Relaxed point defects in MgSb2S4 (Pnma)

Each is one defect in a periodic cell, named by the atoms that it adds and removes. Nearby atoms may have rearranged, and its site needn't be the most stable one. Unless it was free, the lattice is the bulk crystal's, which may come from another functional.

Mg in place of one Sb atom (Mg13S48Sb23, charge -1), relaxed in r2SCAN+rVV10:
84
Lattice="0 -11.4634 0 -11.4954 0 0 0 0 -14.4534" pbc="T T T"
S -3.123 -10.516 -14.381
S -3.193 -6.712 -14.298
S -3.176 -2.851 -14.311
Mg -10.055 -10.502 -13.842
Sb -9.74 -6.738 -13.649
Sb -9.743 -2.797 -13.648
S -0.4 -8.668 -13.096
S -0.394 -0.88 -13.098
S -0.524 -4.775 -13.043
Sb -5.209 -8.614 -12.773
Sb -5.165 -4.794 -12.789
Sb -5.217 -0.964 -12.766
Mg -2.018 -10.513 -12.081
Mg -2.006 -6.693 -12.068
Mg -2.008 -2.867 -12.068
S -6.577 -6.707 -11.866
S -6.58 -2.871 -11.862
S -6.555 -10.517 -11.814
S -3.449 -8.605 -11.107
S -3.478 -4.782 -11.069
S -3.45 -0.963 -11.106
S -9.261 -8.625 -10.579
S -9.247 -4.782 -10.563
S -9.263 -0.947 -10.571
S -0.88 -10.526 -9.782
S -0.864 -6.708 -9.781
S -0.867 -2.879 -9.781
Mg -7.817 -10.514 -9.614
Mg -7.819 -6.702 -9.634
Mg -7.82 -2.859 -9.63
Sb -10.981 -8.625 -8.883
Sb -10.974 -4.797 -8.882
Sb -10.985 -0.973 -8.878
S -6.269 -8.597 -8.596
S -6.269 -4.779 -8.602
S -6.268 -0.962 -8.595
Sb -4.096 -10.492 -8.08
Sb -4.095 -6.666 -8.072
Sb -4.093 -2.853 -8.075
S -8.921 -10.522 -7.312
S -8.926 -6.703 -7.329
S -8.923 -2.878 -7.322
S -2.593 -8.586 -7.134
S -2.592 -4.764 -7.13
S -2.595 -0.943 -7.134
Sb -7.417 -8.616 -6.375
Sb -7.42 -4.796 -6.385
Sb -7.412 -0.972 -6.372
S -5.259 -10.505 -5.863
S -5.247 -6.683 -5.851
S -5.247 -2.868 -5.854
Sb -0.518 -10.488 -5.55
Sb -0.516 -6.664 -5.568
Sb -0.514 -2.846 -5.568
Mg -3.701 -8.586 -4.831
Mg -3.689 -4.772 -4.813
Mg -3.702 -0.959 -4.831
S -10.632 -8.57 -4.665
S -10.629 -4.759 -4.656
S -10.63 -0.951 -4.659
S -2.288 -10.503 -3.911
S -2.247 -6.682 -3.887
S -2.247 -2.855 -3.887
S -8.027 -10.5 -3.342
S -8.011 -6.695 -3.345
S -8.004 -2.847 -3.335
S -4.905 -8.597 -2.579
S -4.904 -4.767 -2.562
S -4.907 -0.938 -2.581
Mg -9.462 -8.605 -2.356
Mg -9.43 -4.773 -2.387
Mg -9.456 -0.941 -2.353
Sb -6.293 -10.5 -1.654
S -11.153 -10.503 -1.574
Sb -6.288 -6.688 -1.648
Sb -6.279 -2.849 -1.639
S -10.968 -6.682 -1.371
S -10.972 -2.873 -1.37
Sb -1.571 -8.655 -0.865
Sb -1.562 -0.907 -0.87
Sb -1.73 -4.784 -0.755
S -8.38 -8.669 -0.051
S -8.257 -4.763 -0.129
S -8.383 -0.861 -0.047

Sb in place of one S atom (Mg12S47Sb25, charge -1), relaxed in r2SCAN+rVV10:
84
Lattice="0 -11.4634 0 -11.4954 0 0 0 0 -14.4534" pbc="T T T"
S -3.091 -6.665 -14.45
S -3.128 -10.524 -14.38
S -3.097 -2.918 -14.447
Sb -9.845 -6.675 -13.654
Sb -9.839 -2.867 -13.654
Sb -9.478 -10.503 -13.539
S -0.438 -4.78 -13.151
S -0.469 -8.57 -13.083
S -0.475 -0.991 -13.082
Sb -5.223 -8.502 -12.843
Sb -5.293 -4.797 -12.766
Sb -5.217 -1.081 -12.843
Mg -2.057 -10.518 -12.09
Mg -2.052 -6.712 -12.13
Mg -2.049 -2.857 -12.128
Sb -6.897 -10.518 -11.897
S -6.634 -6.67 -11.823
S -6.628 -2.914 -11.825
S -3.473 -4.789 -11.163
S -3.472 -8.593 -11.142
S -3.475 -0.985 -11.135
S -9.314 -8.612 -10.455
S -9.29 -4.786 -10.537
S -9.31 -0.961 -10.456
S -0.934 -10.526 -9.787
S -0.926 -6.69 -9.805
S -0.924 -2.903 -9.804
Mg -7.852 -6.693 -9.574
Mg -7.849 -2.874 -9.577
Mg -7.925 -10.51 -9.359
Sb -11.037 -4.803 -8.879
Sb -11.096 -8.607 -8.842
Sb -11.094 -0.992 -8.845
S -6.287 -4.781 -8.574
S -6.299 -8.605 -8.53
S -6.299 -0.956 -8.53
Sb -4.147 -10.494 -8.088
Sb -4.105 -6.669 -8.075
Sb -4.109 -2.849 -8.073
S -8.928 -6.7 -7.267
S -8.925 -2.88 -7.268
S -8.952 -10.522 -7.128
S -2.605 -8.589 -7.147
S -2.588 -4.765 -7.149
S -2.607 -0.943 -7.146
Sb -7.402 -8.597 -6.285
Sb -7.428 -4.8 -6.347
Sb -7.403 -0.999 -6.285
S -5.244 -10.505 -5.835
S -5.219 -6.676 -5.838
S -5.221 -2.872 -5.835
Sb -0.517 -10.487 -5.566
Sb -0.504 -6.661 -5.574
Sb -0.502 -2.847 -5.574
Mg -3.675 -8.595 -4.84
Mg -3.671 -4.775 -4.847
Mg -3.676 -0.953 -4.836
S -10.639 -8.575 -4.662
S -10.624 -4.759 -4.655
S -10.639 -0.945 -4.661
S -2.244 -10.502 -3.89
S -2.23 -6.682 -3.897
S -2.23 -2.861 -3.898
S -7.961 -10.5 -3.384
S -7.963 -6.686 -3.374
S -7.961 -2.854 -3.375
S -4.855 -8.589 -2.591
S -4.853 -4.765 -2.609
S -4.855 -0.939 -2.582
Mg -9.448 -8.627 -2.416
Mg -9.388 -4.775 -2.412
Mg -9.444 -0.927 -2.417
Sb -6.244 -10.491 -1.678
Sb -6.224 -6.671 -1.686
Sb -6.225 -2.855 -1.684
S -10.911 -10.514 -1.377
S -10.931 -6.701 -1.429
S -10.926 -2.859 -1.43
Sb -1.575 -8.635 -0.856
Sb -1.633 -4.792 -0.925
Sb -1.58 -0.947 -0.853
S -8.256 -8.545 -0.189
S -8.251 -0.994 -0.196
S -8.288 -4.769 -0.123

Sb in place of one Mg atom (Mg11S48Sb25, charge +3), loosely relaxed in r2SCAN+rVV10:
84
Lattice="0 -11.4634 0 -11.4954 0 0 0 0 -14.4534" pbc="T T T"
S -3.208 -10.52 -14.364
S -3.257 -6.74 -14.308
S -3.26 -2.843 -14.307
Sb -9.874 -10.5 -13.683
Sb -9.827 -6.673 -13.675
Sb -9.816 -2.861 -13.679
S -0.521 -8.607 -13.085
S -0.536 -4.777 -13.06
S -0.524 -0.953 -13.081
Sb -5.201 -4.791 -12.773
Sb -5.198 -8.579 -12.726
Sb -5.203 -1.006 -12.732
Mg -2.048 -10.515 -12.092
Mg -2.049 -6.698 -12.067
Mg -2.051 -2.86 -12.066
S -6.609 -6.706 -11.871
S -6.62 -2.877 -11.881
S -6.703 -10.521 -11.815
S -3.479 -8.615 -11.053
S -3.484 -4.782 -11.061
S -3.486 -0.957 -11.056
S -9.24 -4.784 -10.573
S -9.306 -8.652 -10.487
S -9.306 -0.929 -10.49
S -0.917 -10.531 -9.769
S -0.812 -6.714 -9.811
S -0.818 -2.88 -9.804
Mg -7.785 -6.641 -9.602
Mg -7.784 -2.922 -9.603
Sb -7.874 -10.519 -9.546
Sb -10.936 -4.802 -8.866
Sb -11.137 -8.636 -8.753
Sb -11.128 -0.971 -8.754
S -6.315 -8.641 -8.621
S -6.235 -4.779 -8.573
S -6.312 -0.927 -8.617
Sb -3.968 -10.493 -8.081
Sb -4.058 -6.64 -8.131
Sb -4.058 -2.88 -8.118
S -8.943 -10.526 -7.308
S -8.88 -6.695 -7.302
S -8.886 -2.883 -7.298
S -2.535 -8.562 -7.165
S -2.628 -4.768 -7.16
S -2.54 -0.963 -7.158
Sb -7.319 -8.531 -6.262
Sb -7.439 -4.798 -6.346
Sb -7.338 -1.06 -6.262
S -5.199 -10.502 -5.891
S -5.245 -6.759 -5.908
S -5.244 -2.794 -5.898
Sb -0.466 -6.659 -5.562
Sb -0.461 -2.849 -5.568
Sb -0.518 -10.483 -5.543
Mg -3.645 -8.602 -4.832
Mg -3.643 -4.771 -4.798
Mg -3.645 -0.942 -4.83
S -10.583 -8.586 -4.703
S -10.568 -4.759 -4.689
S -10.574 -0.926 -4.717
S -2.224 -10.5 -3.864
S -2.218 -6.679 -3.906
S -2.21 -2.857 -3.909
S -7.997 -10.496 -3.407
S -7.995 -6.696 -3.404
S -7.999 -2.843 -3.409
S -4.874 -8.585 -2.611
S -4.881 -4.763 -2.612
S -4.876 -0.938 -2.612
Mg -9.443 -8.598 -2.421
Mg -9.432 -4.775 -2.422
Mg -9.441 -0.945 -2.429
Sb -6.263 -10.493 -1.712
Sb -6.259 -6.676 -1.71
Sb -6.264 -2.843 -1.715
S -11.034 -10.513 -1.422
S -11.027 -6.655 -1.402
S -11.026 -2.902 -1.401
Sb -1.717 -8.622 -0.825
Sb -1.681 -4.789 -0.801
Sb -1.715 -0.962 -0.82
S -8.34 -8.59 -0.13
S -8.308 -4.769 -0.132
S -8.329 -0.947 -0.142

Sb in place of one Mg atom (Mg11S48Sb25, charge +1), relaxed in r2SCAN+rVV10:
84
Lattice="0 -11.4634 0 -11.4954 0 0 0 0 -14.4534" pbc="T T T"
S -3.194 -10.523 -14.374
S -3.176 -6.697 -14.37
S -3.18 -2.888 -14.371
Sb -9.841 -10.499 -13.674
Sb -9.833 -2.857 -13.652
Sb -9.828 -6.672 -13.647
S -0.514 -8.603 -13.087
S -0.508 -4.776 -13.081
S -0.513 -0.953 -13.088
Sb -5.197 -8.574 -12.852
Sb -5.186 -1.029 -12.856
Sb -5.269 -4.799 -12.775
S -6.592 -10.535 -12.082
Mg -2.074 -10.517 -12.089
Mg -2.073 -6.695 -12.077
Mg -2.072 -2.876 -12.074
S -6.635 -6.718 -11.872
S -6.628 -2.872 -11.872
S -3.514 -8.619 -11.123
S -3.514 -4.79 -11.109
S -3.511 -0.965 -11.12
S -9.272 -4.783 -10.564
S -9.365 -1.025 -10.553
S -9.37 -8.543 -10.545
S -0.923 -10.532 -9.784
S -0.912 -6.692 -9.785
S -0.908 -2.902 -9.783
Sb -7.864 -10.51 -9.647
Mg -7.799 -6.64 -9.597
Mg -7.801 -2.915 -9.598
Sb -10.997 -4.804 -8.874
Sb -11.115 -8.616 -8.814
Sb -11.099 -0.989 -8.816
S -6.21 -8.506 -8.569
S -6.238 -4.777 -8.573
S -6.216 -1.054 -8.567
Sb -4.063 -6.641 -8.054
Sb -4.026 -10.491 -8.05
Sb -4.064 -2.865 -8.046
S -8.949 -10.521 -7.257
S -8.905 -6.698 -7.304
S -8.907 -2.887 -7.301
S -2.554 -8.581 -7.12
S -2.555 -4.758 -7.082
S -2.551 -0.94 -7.115
Sb -7.416 -4.801 -6.356
Sb -7.355 -8.564 -6.334
Sb -7.362 -1.034 -6.334
S -5.22 -10.504 -5.857
S -5.215 -6.685 -5.83
S -5.222 -2.855 -5.822
Sb -0.502 -10.486 -5.539
Sb -0.494 -6.66 -5.543
Sb -0.5 -2.854 -5.55
Mg -3.66 -8.597 -4.812
Mg -3.657 -4.773 -4.789
Mg -3.659 -0.946 -4.809
S -10.603 -8.579 -4.664
S -10.6 -4.759 -4.661
S -10.599 -0.939 -4.677
S -2.225 -10.5 -3.857
S -2.219 -6.687 -3.859
S -2.219 -2.852 -3.86
S -7.984 -10.497 -3.379
S -7.984 -6.677 -3.374
S -7.981 -2.858 -3.374
S -4.876 -8.582 -2.581
S -4.869 -4.76 -2.568
S -4.874 -0.942 -2.579
Mg -9.425 -8.592 -2.414
Mg -9.422 -4.772 -2.406
Mg -9.424 -0.952 -2.42
Sb -6.264 -10.492 -1.683
Sb -6.257 -6.669 -1.679
Sb -6.257 -2.848 -1.676
S -10.996 -10.51 -1.414
S -10.99 -6.682 -1.394
S -10.99 -2.871 -1.402
Sb -1.675 -8.611 -0.845
Sb -1.653 -4.794 -0.848
Sb -1.677 -0.979 -0.843
S -8.321 -8.579 -0.129
S -8.317 -4.765 -0.112
S -8.323 -0.949 -0.134

Sb in place of one Mg atom (Mg11S48Sb25, charge +2, atomic moments summing to 0.7 μB), loosely relaxed in r2SCAN+rVV10:
84
Lattice="0 -11.4634 0 -11.4954 0 0 0 0 -14.4534" pbc="T T T"
S -3.202 -10.523 -14.372
S -3.211 -6.715 -14.348
S -3.217 -2.868 -14.345
Sb -9.861 -10.499 -13.678
Sb -9.828 -6.67 -13.659
Sb -9.825 -2.857 -13.663
S -0.519 -8.606 -13.088
S -0.521 -4.777 -13.073
S -0.52 -0.954 -13.086
Sb -5.202 -8.578 -12.797
Sb -5.235 -4.797 -12.774
Sb -5.199 -1.014 -12.798
Mg -2.064 -10.516 -12.094
Mg -2.065 -6.694 -12.075
Mg -2.063 -2.869 -12.074
S -6.647 -10.524 -11.947
S -6.625 -6.714 -11.873
S -6.626 -2.874 -11.879
S -3.5 -8.615 -11.096
S -3.499 -4.785 -11.088
S -3.5 -0.962 -11.095
S -9.255 -4.782 -10.569
S -9.333 -8.594 -10.517
S -9.335 -0.982 -10.525
S -0.918 -10.532 -9.78
S -0.866 -6.701 -9.798
S -0.863 -2.892 -9.795
Sb -7.877 -10.517 -9.588
Mg -7.789 -6.637 -9.596
Mg -7.788 -2.92 -9.598
Sb -10.965 -4.802 -8.869
Sb -11.127 -8.624 -8.786
Sb -11.115 -0.981 -8.785
S -6.256 -8.565 -8.597
S -6.233 -4.777 -8.568
S -6.256 -0.998 -8.594
Sb -3.996 -10.494 -8.067
Sb -4.065 -6.641 -8.09
Sb -4.062 -2.873 -8.081
S -8.947 -10.52 -7.277
S -8.895 -6.697 -7.303
S -8.896 -2.885 -7.299
S -2.548 -8.572 -7.142
S -2.595 -4.763 -7.12
S -2.547 -0.951 -7.133
Sb -7.433 -4.801 -6.351
Sb -7.335 -8.546 -6.304
Sb -7.345 -1.044 -6.304
S -5.211 -10.502 -5.875
S -5.23 -6.722 -5.864
S -5.233 -2.825 -5.858
Sb -0.48 -2.851 -5.556
Sb -0.51 -10.483 -5.539
Sb -0.48 -6.663 -5.549
Mg -3.651 -8.599 -4.818
Mg -3.655 -4.774 -4.794
Mg -3.654 -0.944 -4.816
S -10.587 -8.583 -4.685
S -10.584 -4.76 -4.674
S -10.587 -0.932 -4.697
S -2.225 -10.501 -3.859
S -2.218 -6.681 -3.879
S -2.216 -2.856 -3.884
S -7.988 -10.496 -3.391
S -7.988 -6.685 -3.385
S -7.989 -2.851 -3.388
S -4.872 -8.584 -2.592
S -4.875 -4.763 -2.587
S -4.874 -0.939 -2.59
Mg -9.431 -8.596 -2.416
Mg -9.425 -4.774 -2.413
Mg -9.431 -0.948 -2.424
Sb -6.262 -10.491 -1.695
Sb -6.257 -6.674 -1.692
Sb -6.259 -2.846 -1.694
S -11.012 -10.511 -1.42
S -11.008 -6.671 -1.397
S -11.004 -2.882 -1.401
Sb -1.695 -8.618 -0.84
Sb -1.67 -4.795 -0.827
Sb -1.695 -0.973 -0.835
S -8.333 -8.587 -0.124
S -8.314 -4.766 -0.12
S -8.324 -0.946 -0.136
